Relaxed structures: PtS2 on HfNI

In the stack, the two sheets are strained by up to about 3% to share a cell.

The stack (Hf24I24N24Pt13S26), relaxed in r2SCAN+rVV10:
111
Lattice="12.7428 0 0 -6.3714 11.0356 0 0 0 26.982" pbc="T T F"
I 4.248 0 6.997
I 10.619 0 6.997
I 1.062 1.839 6.997
I 7.433 1.839 6.997
I -2.124 3.678 6.997
I 4.248 3.678 6.997
I 1.062 5.518 6.997
I 7.433 5.518 6.997
I -2.124 7.357 6.997
I 4.248 7.357 6.997
I -5.309 9.196 6.997
I 1.062 9.196 6.997
Hf 0 0 9.191
Hf 6.371 0 9.192
Hf 3.186 1.839 9.192
Hf 9.557 1.839 9.192
Hf 0 3.679 9.192
Hf 6.371 3.679 9.191
Hf -3.186 5.518 9.191
Hf 3.186 5.518 9.191
Hf 0 7.357 9.192
Hf 6.371 7.357 9.192
Hf -3.186 9.196 9.192
Hf 3.186 9.196 9.192
N 2.124 0 9.592
N 8.496 0 9.592
N -1.062 1.84 9.592
N 5.31 1.84 9.592
N 2.124 3.678 9.592
N 8.495 3.678 9.592
N -1.062 5.518 9.592
N 5.31 5.518 9.592
N -4.248 7.358 9.592
N 2.124 7.357 9.592
N -1.062 9.196 9.592
N 5.309 9.196 9.592
N 0 -0.001 11.325
N 6.372 0.001 11.328
N 3.187 1.839 11.327
N 9.556 1.841 11.327
N 0.001 3.679 11.327
N 6.372 3.679 11.327
N -3.186 5.518 11.327
N 3.187 5.517 11.327
N 0 7.357 11.328
N 6.371 7.356 11.327
N -3.186 9.196 11.328
N 3.185 9.196 11.327
Hf 2.124 0 11.727
Hf 8.495 0 11.728
Hf -1.062 1.839 11.726
Hf 5.31 1.84 11.728
Hf 2.124 3.679 11.727
Hf 8.495 3.679 11.727
Hf -1.062 5.517 11.728
Hf 5.31 5.518 11.727
Hf -4.248 7.357 11.728
Hf 2.124 7.357 11.728
Hf -1.062 9.196 11.729
Hf 5.31 9.196 11.727
I 10.614 0.004 13.915
I 1.065 1.836 13.912
I 7.434 1.843 13.926
I -2.119 3.684 13.918
I 4.251 3.675 13.927
I 1.067 5.518 13.924
I 7.433 5.519 13.929
I -2.122 7.357 13.929
I 4.243 7.357 13.927
I 1.06 9.198 13.929
I 7.428 9.193 13.92
I -2.124 11.03 13.925
S 7.662 0.449 17.493
S 4.232 1.306 17.495
S 0.796 2.154 17.506
S 10.107 2.995 17.499
S 6.681 3.847 17.489
S 3.248 4.701 17.493
S -0.186 5.546 17.495
S -3.61 6.395 17.491
S 5.705 7.243 17.493
S 2.271 8.092 17.492
S -1.159 8.943 17.49
S -4.586 9.794 17.499
S 4.725 10.637 17.503
Pt 0.31 0.17 18.74
Pt 9.621 1.017 18.738
Pt 6.192 1.869 18.735
Pt 2.761 2.718 18.737
Pt -0.672 3.566 18.739
Pt 8.641 4.415 18.735
Pt 5.211 5.263 18.733
Pt 1.779 6.112 18.735
Pt -1.651 6.961 18.736
Pt 7.663 7.81 18.735
Pt 4.232 8.657 18.736
Pt 0.8 9.507 18.735
Pt -2.629 10.358 18.735
S 2.272 0.735 19.979
S 11.581 1.585 19.979
S 8.152 2.435 19.977
S 4.722 3.283 19.975
S 1.289 4.132 19.979
S -2.142 4.981 19.977
S 7.172 5.83 19.978
S 3.74 6.676 19.975
S 0.309 7.527 19.979
S -3.12 8.377 19.978
S 6.192 9.224 19.977
S 2.759 10.072 19.979
S -0.669 10.923 19.977
